Relaxed point defects in Bi4Ti3O12 (Cc)

Each is one defect in a periodic cell, named by the atoms that it adds and removes. Nearby atoms may have rearranged, and its site needn't be the most stable one. Unless it was free, the lattice is the bulk crystal's, which may come from another functional.

O in place of one Ti atom (Bi32O97Ti23, charge -6), loosely relaxed in r2SCAN:
152
Lattice="0.0104 0 -10.9134 0.0052 -10.7933 -5.4567 -16.5912 2.6983 0.0072" pbc="T T T"
O -10.632 -8.074 -15.374
O -15.28 -8.175 -15.155
O -4.949 -9.059 -14.169
Bi -9.065 -6.722 -14.201
O -0.896 -9.771 -14.099
Ti -6.877 -9.471 -14.078
Ti -2.663 -9.408 -13.975
Ti -11.284 -4.2 -13.812
Bi -0.036 -6.67 -13.568
Bi -4.855 -6.648 -13.627
Bi -13.939 -6.73 -13.475
O -7.396 -7.966 -13.007
O -2.609 -7.811 -13.031
O -10.566 -8.067 -12.719
O -10.103 -5.538 -12.692
O -6.425 -5.109 -12.663
O -10.523 -2.811 -12.681
O -12.373 -5.231 -12.565
O -3.334 -5.217 -12.645
O -15.286 -8.127 -12.36
O -15.216 -2.694 -12.432
O -15.292 -5.398 -12.336
O -4.666 -7.195 -11.473
O -4.905 -1.77 -11.533
O -8.753 -1.032 -11.475
Ti -11.229 -6.654 -11.401
O -0.912 -6.329 -11.422
O -0.94 -1.031 -11.38
Bi -8.621 -8.791 -11.338
O -12.961 -7.295 -11.345
Ti -2.696 -6.806 -11.252
O -12.871 -1.713 -11.329
Ti -11.131 -1.48 -11.259
Ti -6.867 -1.388 -11.297
Ti -2.705 -1.418 -11.262
Bi -4.867 -9.336 -11.022
Bi -8.971 -4.417 -11.019
Bi -4.939 -4.219 -11.011
Bi -13.997 -4.04 -10.957
Bi -14.034 1.334 -10.91
Bi -0.025 -9.548 -10.826
O -8.944 -6.715 -10.772
Bi -0.008 -4.127 -10.84
O -7.04 -2.981 -10.33
O -2.674 -2.967 -10.258
O -6.81 -8.528 -10.234
O -2.583 -8.364 -10.247
O -10.994 -5.254 -10.108
O -10.976 0.099 -10.132
O -3.241 -5.567 -9.869
O -10.542 -2.707 -9.92
O -6.553 -0.235 -9.852
O -3.249 -0.186 -9.868
O -10.872 -7.994 -9.798
O -15.237 -8.121 -9.651
O -6.327 -5.446 -9.739
O -15.284 -5.443 -9.634
O -15.276 -2.704 -9.645
O -15.239 -0.03 -9.632
O -4.801 -9.077 -8.783
O -8.816 0.926 -8.832
O -8.74 -4.515 -8.726
O -4.853 -3.572 -8.718
O -0.895 -9.828 -8.595
O -0.936 -4.371 -8.61
Ti -2.714 -4.036 -8.569
Ti -6.947 -9.444 -8.525
Ti -2.671 -9.411 -8.531
Ti -6.833 -4.089 -8.521
Ti -11.201 -4.031 -8.544
O -12.942 -3.828 -8.542
Ti -11.174 1.341 -8.501
O -12.92 1.501 -8.52
Bi -9.259 -6.82 -8.446
Bi -4.882 -6.768 -8.39
Bi -4.725 -1.361 -8.289
Bi -9.107 -1.328 -8.296
Bi -14.053 -6.715 -8.187
Bi -14.011 -1.365 -8.15
Bi -0.001 -6.692 -8.121
Bi -16.569 1.398 -8.148
O -7.013 -7.748 -7.631
O -7.047 -2.381 -7.642
O -2.763 -2.424 -7.55
O -2.676 -7.847 -7.532
O -10.931 -0.162 -7.386
O -10.962 -5.554 -7.345
O -3.258 -5.242 -7.15
O -10.621 -2.78 -7.218
O -10.756 -8.224 -7.093
O -6.497 -5.181 -7.067
O -3.168 0.173 -7.138
O -6.622 0.256 -7.084
O -15.239 -8.091 -6.941
O -15.284 -5.396 -6.938
O -15.273 -2.686 -6.936
O -15.289 -0.023 -6.932
O -4.889 -7.2 -6.106
O -8.792 -1.122 -6.086
O -4.912 -1.7 -6.049
O -8.748 -6.427 -5.874
O -0.964 -6.417 -5.878
O -12.9 -1.569 -5.868
O -0.915 -1.056 -5.862
O -12.986 -6.91 -5.828
Ti -11.247 -6.77 -5.834
Ti -6.86 -6.782 -5.822
Ti -2.737 -6.758 -5.843
Ti -11.134 -1.324 -5.794
Ti -6.919 -1.333 -5.831
Ti -2.692 -1.32 -5.811
Bi -4.692 -9.463 -5.564
Bi -9.097 -4.022 -5.605
Bi -4.709 -4.029 -5.626
Bi -16.541 -6.782 -5.355
Bi -0.019 -4.078 -5.428
Bi -13.97 -4 -5.396
Bi -13.982 1.373 -5.438
O -7.077 -3.01 -4.967
O -2.738 -2.995 -4.862
O -7.076 -8.358 -4.83
O -2.786 -8.386 -4.824
O -10.947 -5.375 -4.455
O -10.481 -2.659 -4.5
O -10.95 0 -4.503
O -6.429 -5.633 -4.408
O -3.323 -5.572 -4.421
O -3.181 -0.204 -4.373
O -6.632 -0.3 -4.326
O -15.223 -5.383 -4.18
O -15.276 -2.671 -4.242
O -15.331 -0.028 -4.181
O -8.657 -4.41 -3.475
O -4.897 -3.556 -3.405
O -12.89 -3.509 -3.409
O -0.972 -4.412 -3.153
Ti -11.241 1.365 -3.175
Ti -6.827 -3.971 -3.137
Ti -2.731 -4.021 -3.113
O -8.786 1.195 -3.133
O -13.011 1.391 -3.133
Bi -9.268 -1.301 -2.946
Bi -14.02 -1.322 -2.794
Bi -4.738 -1.262 -2.841
Bi -0.028 -1.29 -2.644
O -7.125 -2.421 -2.164
O -2.749 -2.409 -2.123
O -10.855 -0.155 -1.856
O -6.466 0.196 -1.657
O -3.263 0.189 -1.656
O -15.269 0.016 -1.427
Bi -9.315 1.198 -0.23

O in place of one Ti atom (Bi32O97Ti23, charge +3, atomic moments summing to 0.9 μB), loosely relaxed in r2SCAN:
152
Lattice="0.0104 0 -10.9134 0.0052 -10.7933 -5.4567 -16.5912 2.6983 0.0072" pbc="T T T"
O -10.609 -8.007 -15.318
O -15.25 -8.118 -15.15
O -4.999 -8.762 -14.293
O -0.897 -9.797 -14.107
Ti -2.638 -9.469 -14.135
Ti -6.965 -9.367 -14.017
O -13.035 -3.85 -13.926
Bi -9.274 -6.663 -13.761
Bi -4.428 -6.716 -13.79
Bi 0.008 -6.744 -13.794
Bi -14.042 -6.768 -13.675
O -2.65 -7.778 -13.409
O -7.381 -7.889 -12.991
O -10.971 -5.502 -12.783
O -3.402 -5.129 -12.76
O -10.653 -8.136 -12.59
O -10.671 -2.744 -12.587
O -6.615 -5.133 -12.492
O -15.245 -8.11 -12.413
O -15.311 -5.398 -12.407
O -15.375 -2.735 -12.398
O -5.083 -7.201 -11.845
O -4.902 -1.736 -11.545
O -8.721 -1.015 -11.497
O -8.807 -6.323 -11.417
O -12.988 -6.905 -11.254
Ti -6.958 -6.808 -11.348
O -13.025 -1.537 -11.301
Ti -2.713 -1.416 -11.287
O -0.966 -1.038 -11.327
Bi -4.831 -9.469 -11.18
Ti -11.254 -6.735 -11.219
Ti -11.29 -1.375 -11.235
Ti -6.829 -1.407 -11.243
Bi -4.71 -4.214 -11.054
Bi -14.067 -4.069 -10.993
Bi -9.22 -4.077 -10.979
O -2.28 -7.197 -10.947
Bi -16.544 -6.817 -10.926
Bi -16.574 -1.338 -10.876
Bi -14.029 1.346 -10.948
O -0.977 -6.947 -10.846
O -2.574 -8.509 -10.558
O -7.188 -8.344 -10.322
O -7.074 -2.999 -10.3
O -2.746 -3.046 -10.31
O -10.999 0.165 -10.111
O -10.965 -5.226 -10.05
O -6.491 -0.169 -9.892
O -3.317 -0.185 -9.892
O -10.636 -8.003 -9.844
O -6.266 -5.781 -9.796
O -10.694 -2.606 -9.84
O -15.256 -8.134 -9.664
O -15.253 -5.434 -9.665
O -15.301 -2.732 -9.702
O -15.3 -0.023 -9.671
O -3.508 -5.528 -9.647
O -4.951 -8.659 -8.892
O -8.704 -4.414 -8.781
O -4.944 -3.542 -8.757
O -8.81 0.941 -8.794
O -0.941 -9.735 -8.551
Ti -2.687 -9.451 -8.553
Ti -6.941 -9.355 -8.563
O -0.976 -4.376 -8.576
O -12.979 1.557 -8.557
Ti -11.292 -4.015 -8.488
Ti -6.83 -3.953 -8.542
Ti -2.71 -3.98 -8.537
O -13.022 -3.87 -8.476
Ti -11.244 1.376 -8.523
Bi -14.036 -6.766 -8.251
Bi -9.207 -6.668 -8.265
Bi -4.759 -6.587 -8.319
Bi -4.783 -1.305 -8.328
Bi 0.003 -6.711 -8.21
Bi -14.054 -1.377 -8.193
Bi -9.235 -1.314 -8.246
Bi -16.578 1.402 -8.169
O -2.758 -7.688 -7.772
O -2.787 -2.362 -7.557
O -7.238 -7.863 -7.513
O -7.111 -2.46 -7.532
O -10.944 -0.126 -7.355
O -10.934 -5.514 -7.315
O -6.342 -5.3 -7.221
O -6.488 0.249 -7.174
O -3.313 0.239 -7.185
O -10.63 -8.131 -7.112
O -3.347 -5.212 -7.1
O -10.702 -2.734 -7.128
O -15.259 -8.115 -6.96
O -15.277 -2.707 -6.955
O -15.266 -5.415 -6.942
O -15.279 0.006 -6.94
O -4.935 -7.248 -6.265
O -4.936 -1.693 -6.054
O -8.651 -6.237 -5.976
O -8.762 -0.999 -6.012
Ti -2.688 -6.843 -5.95
O -0.961 -6.45 -5.875
Ti -2.725 -1.3 -5.865
O -0.973 -1.03 -5.894
O -12.993 -6.933 -5.762
Ti -6.861 -6.82 -5.78
Ti -11.267 -6.742 -5.767
O -13.029 -1.481 -5.827
Ti -6.875 -1.374 -5.778
Ti -11.291 -1.345 -5.768
Bi -4.782 -9.541 -5.651
Bi -4.779 -4.007 -5.593
Bi -9.241 1.318 -5.569
Bi -16.58 -6.851 -5.5
Bi -14.081 -4.079 -5.548
Bi -0.034 -4.109 -5.457
Bi -9.228 -4.026 -5.511
Bi -14.057 1.29 -5.481
O -2.77 -8.474 -5.041
O -7.198 -8.36 -4.859
O -7.063 -2.999 -4.874
O -2.806 -2.962 -4.876
O -10.949 -5.241 -4.588
O -10.994 0.179 -4.635
O -3.297 -0.013 -4.452
O -3.357 -5.683 -4.448
O -10.729 -2.604 -4.385
O -6.465 -0.126 -4.44
O -6.183 -5.819 -4.223
O -15.312 -5.405 -4.214
O -15.309 -2.741 -4.243
O -15.312 -0.033 -4.203
O -8.709 -4.374 -3.339
O -0.978 -4.352 -3.251
O -4.933 -3.576 -3.349
O -8.787 0.978 -3.302
Ti -2.708 -3.897 -3.151
Ti -11.315 -4.003 -3.035
Ti -6.835 -4.023 -3.018
Ti -11.249 1.377 -3.047
O -12.982 1.522 -3.033
Bi -4.854 -1.314 -2.863
Bi -9.206 -1.313 -2.786
Bi -14.111 -1.391 -2.734
Bi 0 -1.306 -2.733
O -7.048 -2.393 -2.143
O -2.724 -2.366 -2.113
O -10.919 -0.13 -1.883
O -6.446 0.226 -1.765
O -3.3 0.238 -1.706
O -15.339 -0.019 -1.452
Bi -9.247 1.263 -0.131

O in place of one Ti atom (Bi32O97Ti23, charge +1, atomic moments summing to 0.9 μB), loosely relaxed in r2SCAN:
152
Lattice="0.0104 0 -10.9134 0.0052 -10.7933 -5.4567 -16.5912 2.6983 0.0072" pbc="T T T"
O -10.65 -8.008 -15.334
O -15.239 -8.121 -15.14
O -0.926 -9.84 -14.162
O -4.936 -9.063 -14.228
Ti -2.687 -9.435 -14.079
Ti -6.888 -9.354 -13.994
Bi -16.548 -4.073 -13.751
Bi -9.203 -6.708 -13.75
Bi -14.017 -6.793 -13.628
Bi -4.487 -6.721 -13.639
O -2.638 -7.81 -13.283
O -7.16 -7.791 -13.007
O -10.992 -5.584 -12.869
O -10.625 -8.193 -12.59
O -3.41 -4.945 -12.595
O -10.644 -2.774 -12.614
O -6.264 -4.994 -12.48
O -15.247 -8.123 -12.405
O -15.307 -5.411 -12.38
O -15.346 -2.753 -12.373
O -5.009 -2.094 -11.571
O -5.005 -7.246 -11.521
O -8.747 -6.327 -11.539
O -8.814 -0.937 -11.539
O -12.987 -6.971 -11.309
Ti -11.247 -6.762 -11.255
Ti -6.858 -6.791 -11.286
O -12.983 -1.58 -11.297
Ti -11.24 -1.356 -11.265
Ti -6.954 -1.4 -11.277
Ti -2.686 -1.397 -11.328
O -0.935 -1.069 -11.31
Bi -4.826 -9.486 -11.1
Bi -4.699 -4.194 -11.028
Bi -9.221 -4.078 -11.036
Bi -16.553 -6.83 -10.872
Bi -14.047 -4.068 -10.928
Bi -16.551 -1.337 -10.85
Bi -14.007 1.351 -10.926
O -2.306 -7.241 -10.843
O -1.009 -6.996 -10.768
O -2.59 -8.566 -10.478
O -2.782 -3.016 -10.371
O -7.157 -8.23 -10.207
O -7.348 -2.862 -10.241
O -10.984 0.194 -10.163
O -11.022 -5.219 -10.148
O -6.368 -5.434 -9.975
O -10.64 -8.005 -9.873
O -10.636 -2.602 -9.875
O -6.52 -0.188 -9.932
O -3.359 -0.229 -9.932
O -3.496 -5.382 -9.755
O -15.249 -8.151 -9.659
O -15.294 -2.743 -9.673
O -15.267 -0.027 -9.665
O -15.253 -5.451 -9.633
O -4.902 -9.035 -8.85
O -5.044 -3.458 -8.937
O -8.802 -4.481 -8.798
O -8.797 1.018 -8.787
O -0.963 -9.808 -8.553
O -0.95 -4.327 -8.601
Ti -6.934 -3.996 -8.552
Ti -2.703 -4.002 -8.565
O -12.972 1.578 -8.559
Ti -2.728 -9.505 -8.481
Ti -6.862 -9.423 -8.505
Ti -11.226 -4.046 -8.533
O -12.963 -3.817 -8.514
Ti -11.232 1.359 -8.534
Bi -4.762 -6.718 -8.356
Bi -4.793 -1.242 -8.365
Bi -9.174 -1.304 -8.298
Bi -14.021 -6.783 -8.191
Bi -9.162 -6.741 -8.239
Bi -14.014 -1.397 -8.16
Bi -16.577 1.39 -8.156
Bi 0.007 -6.733 -8.135
O -2.779 -7.78 -7.68
O -2.855 -2.37 -7.604
O -7.099 -7.89 -7.505
O -7.191 -2.456 -7.53
O -10.972 -5.584 -7.409
O -11.004 -0.195 -7.441
O -6.559 -5.211 -7.206
O -3.272 -5.198 -7.151
O -10.585 -2.802 -7.151
O -3.265 0.204 -7.156
O -10.663 -8.19 -7.137
O -6.606 0.236 -7.149
O -15.255 -8.13 -6.949
O -15.253 -5.412 -6.92
O -15.26 -2.715 -6.929
O -15.263 -0.016 -6.922
O -8.837 -0.961 -6.051
O -4.924 -7.09 -6.041
O -8.787 -6.41 -6.031
O -4.992 -1.718 -6.042
Ti -2.724 -6.755 -5.855
O -0.957 -6.457 -5.875
O -12.952 -1.579 -5.864
Ti -2.713 -1.309 -5.9
O -0.948 -1.072 -5.924
O -12.987 -6.939 -5.81
Ti -11.245 -6.753 -5.798
Ti -6.846 -6.723 -5.773
Ti -11.206 -1.369 -5.824
Ti -6.917 -1.363 -5.815
Bi -4.815 -9.405 -5.564
Bi -4.725 -4.028 -5.625
Bi -14.051 -4.08 -5.497
Bi -9.171 -4.09 -5.53
Bi -14.034 1.295 -5.465
Bi -9.185 1.325 -5.53
Bi -0.014 -9.565 -5.441
Bi -0.002 -4.11 -5.436
O -2.793 -8.424 -4.959
O -2.807 -2.942 -4.904
O -7.106 -8.311 -4.814
O -7.218 -2.877 -4.791
O -10.974 -5.224 -4.666
O -10.968 0.18 -4.697
O -6.57 -0.123 -4.454
O -6.585 -5.517 -4.408
O -3.23 -5.527 -4.421
O -10.637 -2.63 -4.428
O -3.263 -0.119 -4.433
O -15.318 -5.409 -4.189
O -15.297 -2.749 -4.213
O -15.272 -0.051 -4.193
O -4.971 -3.533 -3.449
O -8.785 1.006 -3.28
O -8.77 -4.422 -3.25
O -0.96 -4.297 -3.189
Ti -2.7 -3.91 -3.173
Ti -11.255 -4.034 -3.065
Ti -6.87 -3.985 -3.091
O -12.993 -3.835 -3.068
Ti -11.25 1.358 -3.07
O -12.988 1.534 -3.092
Bi -9.207 -1.302 -2.856
Bi -4.802 -1.313 -2.919
Bi -14.068 -1.412 -2.693
Bi -16.569 1.37 -2.722
O -2.755 -2.298 -2.197
O -7.202 -2.419 -2.133
O -11.019 -0.189 -1.974
O -6.458 0.137 -1.713
O -3.336 0.171 -1.643
O -15.297 -0.031 -1.437
Bi -9.193 1.351 -0.093

O in place of one Ti atom (Bi32O97Ti23, charge -1, atomic moments summing to 0.9 μB), loosely relaxed in r2SCAN:
152
Lattice="0.0104 0 -10.9134 0.0052 -10.7933 -5.4567 -16.5912 2.6983 0.0072" pbc="T T T"
O -10.659 -8.018 -15.325
O -15.24 -8.064 -15.123
O -4.913 -9.053 -14.261
O -0.936 -9.751 -14.075
Ti -6.872 -9.413 -13.983
Ti -2.703 -9.434 -14.037
Bi -4.736 -6.735 -13.781
Bi -14.038 -6.66 -13.747
Bi -9.411 -6.752 -13.584
Bi -0.032 -6.647 -13.587
O -2.776 -7.813 -13.05
O -11.082 -5.542 -13.07
O -7.096 -7.917 -12.956
O -10.617 -8.378 -12.642
O -6.509 -5.23 -12.625
O -3.274 -5.237 -12.62
O -10.645 -2.792 -12.642
O -15.198 -8.016 -12.381
O -15.244 -5.338 -12.399
O -15.299 -2.648 -12.405
O -4.903 -7.158 -11.525
O -4.91 -1.802 -11.528
O -8.754 -1.012 -11.532
O -8.737 -6.357 -11.439
O -0.946 -6.439 -11.384
O -0.951 -1.047 -11.366
Ti -6.869 -6.796 -11.266
Ti -2.711 -6.781 -11.296
O -12.977 -1.532 -11.307
Ti -11.223 -1.41 -11.307
Ti -6.851 -1.372 -11.297
Ti -2.72 -1.381 -11.298
Bi -4.741 -9.475 -11.053
O -12.934 -6.49 -11.088
Bi -9.089 -4.079 -11.063
Bi -4.751 -4.103 -11.052
Bi -16.572 -6.773 -10.85
Bi -14.071 -3.983 -10.95
Bi -0.006 -4.046 -10.86
Bi -14.025 1.348 -10.891
O -11.398 -4.979 -10.376
O -2.759 -8.397 -10.321
O -11.883 -6.315 -10.33
O -7.167 -2.989 -10.345
O -2.776 -2.995 -10.299
O -7.131 -8.317 -10.226
O -10.932 0.138 -10.199
O -6.492 -5.577 -9.904
O -3.26 -5.584 -9.882
O -10.649 -2.686 -9.914
O -6.51 -0.215 -9.911
O -3.264 -0.175 -9.894
O -10.416 -8.152 -9.677
O -15.249 -8.085 -9.671
O -15.291 -2.663 -9.657
O -15.274 -5.376 -9.646
O -15.297 0.018 -9.649
O -8.851 -4.476 -8.887
O -4.897 -9.049 -8.814
O -4.965 -3.656 -8.8
O -8.765 0.933 -8.778
O -0.951 -9.773 -8.633
Ti -2.723 -9.443 -8.572
O -0.952 -4.349 -8.605
Ti -6.892 -4.073 -8.56
Ti -2.713 -4.038 -8.564
Ti -11.248 1.289 -8.575
O -12.999 1.48 -8.636
Ti -6.894 -9.463 -8.544
Ti -11.243 -3.99 -8.478
O -12.978 -3.748 -8.403
Bi -9.149 -6.79 -8.32
Bi -4.763 -6.769 -8.314
Bi -9.137 -1.328 -8.306
Bi -4.766 -1.335 -8.327
Bi 0 -6.662 -8.156
Bi -14.028 -1.335 -8.173
Bi -14.047 -6.713 -8.113
Bi -16.559 1.461 -8.099
O -2.781 -7.826 -7.582
O -11.003 -5.669 -7.579
O -7.14 -2.495 -7.601
O -2.778 -2.423 -7.578
O -7.081 -7.909 -7.523
O -11.011 -0.286 -7.492
O -6.607 -5.246 -7.176
O -3.281 -5.235 -7.159
O -6.489 0.121 -7.201
O -3.276 0.161 -7.166
O -10.612 -8.242 -7.082
O -10.588 -2.84 -7.139
O -15.294 -8.065 -6.927
O -15.317 -5.362 -6.907
O -15.294 -2.647 -6.943
O -15.26 0.052 -6.897
O -4.933 -7.149 -6.067
O -4.933 -1.779 -6.093
O -8.788 -1.026 -6.107
O -8.815 -6.439 -6.008
O -0.961 -6.407 -5.899
Ti -2.709 -1.376 -5.857
O -0.946 -1.016 -5.905
O -12.958 -6.953 -5.844
Ti -11.204 -6.769 -5.831
Ti -6.917 -6.794 -5.798
Ti -2.722 -6.759 -5.845
O -12.956 -1.586 -5.829
Ti -11.201 -1.36 -5.823
Ti -6.901 -1.363 -5.835
Bi -4.765 -9.453 -5.597
Bi -4.784 -4.057 -5.596
Bi -9.281 1.444 -5.599
Bi -9.126 -4.099 -5.546
Bi -14.014 -3.968 -5.458
Bi -0.005 -9.477 -5.433
Bi -0.032 -4.111 -5.429
Bi -14.036 1.314 -5.411
O -2.77 -8.382 -4.857
O -2.778 -2.991 -4.862
O -7.086 -2.937 -4.851
O -7.089 -8.363 -4.812
O -10.994 -5.169 -4.824
O -10.968 0.172 -4.726
O -6.531 -5.566 -4.459
O -10.579 -2.601 -4.48
O -6.506 -0.186 -4.454
O -3.28 -5.582 -4.427
O -3.287 -0.184 -4.444
O -15.275 -5.406 -4.205
O -15.294 -2.687 -4.225
O -15.283 -0.005 -4.197
O -4.922 -3.661 -3.362
O -8.794 -4.373 -3.332
O -0.963 -4.38 -3.184
O -13.016 -3.78 -3.203
O -8.726 0.882 -3.179
Ti -6.9 -4.067 -3.098
Ti -11.252 -4.015 -3.128
Ti -2.73 -4.029 -3.123
Ti -11.21 1.344 -3.053
O -12.962 1.568 -3.12
Bi -4.777 -1.35 -2.873
Bi -9.156 -1.344 -2.854
Bi -14.059 -1.33 -2.733
Bi -0.025 -1.267 -2.666
O -7.092 -2.474 -2.131
O -2.767 -2.432 -2.123
O -10.966 -0.237 -1.985
O -6.441 0.127 -1.713
O -3.281 0.152 -1.706
O -15.305 0.026 -1.464
Bi -9.179 1.298 -0.106

O in place of one Ti atom (Bi32O97Ti23, charge -3, atomic moments summing to 0.9 μB), relaxed in r2SCAN:
152
Lattice="0.0104 0 -10.9134 0.0052 -10.7933 -5.4567 -16.5912 2.6983 0.0072" pbc="T T T"
O -10.602 -8.053 -15.316
O -15.296 -8.109 -15.153
O -4.897 -9.021 -14.268
O -0.929 -9.76 -14.074
Ti -6.843 -9.413 -14.006
Ti -2.698 -9.44 -14.033
Bi -14.051 -6.696 -13.757
Bi -4.709 -6.701 -13.813
Bi -9.325 -6.754 -13.604
Bi -0.046 -6.667 -13.62
O -2.753 -7.801 -13.059
O -7.127 -7.888 -13.013
O -10.776 -5.317 -12.761
O -10.546 -8.335 -12.68
O -6.477 -5.223 -12.638
O -3.255 -5.222 -12.631
O -10.705 -2.725 -12.6
O -15.208 -8.052 -12.402
O -15.287 -5.342 -12.435
O -15.319 -2.65 -12.435
O -4.891 -7.159 -11.541
O -13.022 -6.322 -11.481
O -4.846 -1.767 -11.544
O -8.708 -0.997 -11.516
O -8.691 -6.432 -11.444
O -0.941 -6.414 -11.375
O -0.938 -1.007 -11.37
Ti -6.822 -6.784 -11.263
Ti -2.709 -6.768 -11.306
O -13.038 -1.391 -11.321
Ti -11.288 -1.36 -11.259
Ti -6.821 -1.423 -11.281
Ti -2.705 -1.362 -11.296
Bi -9.508 -4.309 -11.181
Bi -4.727 -9.48 -11.061
Bi -4.734 -4.063 -11.038
Bi -14.058 -4.049 -10.961
Bi -0.012 -9.533 -10.902
Bi -0.061 -4.119 -10.872
Bi -14.066 1.333 -10.934
O -12.932 -7.247 -10.548
O -2.736 -8.385 -10.336
O -7.072 -8.345 -10.276
O -6.986 -2.964 -10.323
O -2.717 -2.984 -10.318
O -10.918 0.159 -10.166
O -6.491 -5.572 -9.879
O -3.254 -5.581 -9.904
O -10.835 -2.636 -9.876
O -6.434 -0.202 -9.921
O -3.238 -0.156 -9.902
O -10.809 -5.294 -9.808
O -15.281 -8.131 -9.672
O -10.512 -8.146 -9.712
O -15.247 -5.443 -9.698
O -15.306 -2.705 -9.683
O -15.319 -0.013 -9.673
O -4.868 -9.033 -8.818
O -4.829 -3.641 -8.803
O -8.711 0.875 -8.836
O -0.937 -9.762 -8.658
Ti -2.71 -9.417 -8.575
O -0.95 -4.405 -8.644
O -8.736 -4.249 -8.573
Ti -6.92 -4.043 -8.587
Ti -2.723 -4.011 -8.552
Ti -11.233 1.293 -8.559
O -12.986 1.475 -8.595
Ti -6.867 -9.394 -8.537
Bi -9.459 -6.61 -8.473
Ti -11.311 -3.99 -8.478
O -13.067 -3.934 -8.524
Bi -4.77 -6.715 -8.309
Bi -9.151 -1.394 -8.276
Bi -4.822 -1.355 -8.334
Bi -14.057 -6.709 -8.23
Bi -0.066 -6.655 -8.158
Bi -14.097 -1.316 -8.222
Bi -0.013 -1.248 -8.129
O -6.959 -2.374 -7.661
O -7.034 -7.838 -7.56
O -2.731 -7.805 -7.597
O -2.693 -2.413 -7.574
O -10.949 -0.233 -7.437
O -10.996 -5.525 -7.259
O -6.451 -5.203 -7.162
O -3.264 -5.222 -7.166
O -6.459 0.184 -7.177
O -3.247 0.192 -7.16
O -10.723 -8.156 -7.104
O -10.684 -2.777 -7.111
O -15.297 -8.067 -6.954
O -15.304 -2.672 -6.965
O -15.331 -5.363 -6.942
O -15.32 0.015 -6.946
O -4.868 -7.157 -6.073
O -4.862 -1.749 -6.087
O -8.746 -1.069 -6.099
O -0.956 -6.392 -5.952
Ti -6.92 -6.764 -5.85
O -8.749 -6.372 -5.93
Ti -2.708 -1.375 -5.852
O -0.934 -0.977 -5.918
Ti -2.73 -6.774 -5.844
O -13.006 -1.48 -5.816
Ti -11.257 -1.362 -5.802
Ti -6.863 -1.363 -5.845
O -12.99 -6.927 -5.669
Ti -11.25 -6.787 -5.741
Bi -4.782 -9.469 -5.611
Bi -4.819 -4.076 -5.616
Bi -9.292 1.454 -5.571
Bi -0.044 -9.515 -5.467
Bi -14.101 -4.052 -5.512
Bi -9.165 -4.135 -5.538
Bi -0.079 -4.119 -5.423
Bi -14.031 1.275 -5.432
O -7.075 -8.363 -4.864
O -2.73 -8.365 -4.853
O -7.02 -2.981 -4.927
O -2.707 -2.965 -4.852
O -10.935 0.158 -4.685
O -10.918 -5.27 -4.567
O -6.44 -5.562 -4.462
O -3.261 -5.572 -4.439
O -10.696 -2.615 -4.426
O -6.486 -0.204 -4.45
O -3.259 -0.168 -4.446
O -15.308 -2.719 -4.25
O -15.336 -5.409 -4.241
O -15.351 -0.031 -4.194
O -4.869 -3.628 -3.36
O -8.712 -4.296 -3.334
O -0.957 -4.386 -3.206
O -8.704 0.907 -3.194
O -13.036 -3.953 -3.102
Ti -11.281 -3.978 -3.108
Ti -6.847 -4.048 -3.101
Ti -2.721 -3.994 -3.122
O -13.006 1.433 -3.117
Ti -11.241 1.345 -3.039
Bi -4.792 -1.306 -2.881
Bi -9.127 -1.297 -2.801
Bi -14.104 -1.302 -2.746
Bi -0.057 -1.265 -2.694
O -7.006 -2.404 -2.174
O -2.72 -2.412 -2.123
O -10.906 -0.174 -1.932
O -6.414 0.188 -1.715
O -3.252 0.183 -1.713
O -15.33 0.041 -1.486
Bi -9.144 1.294 -0.109
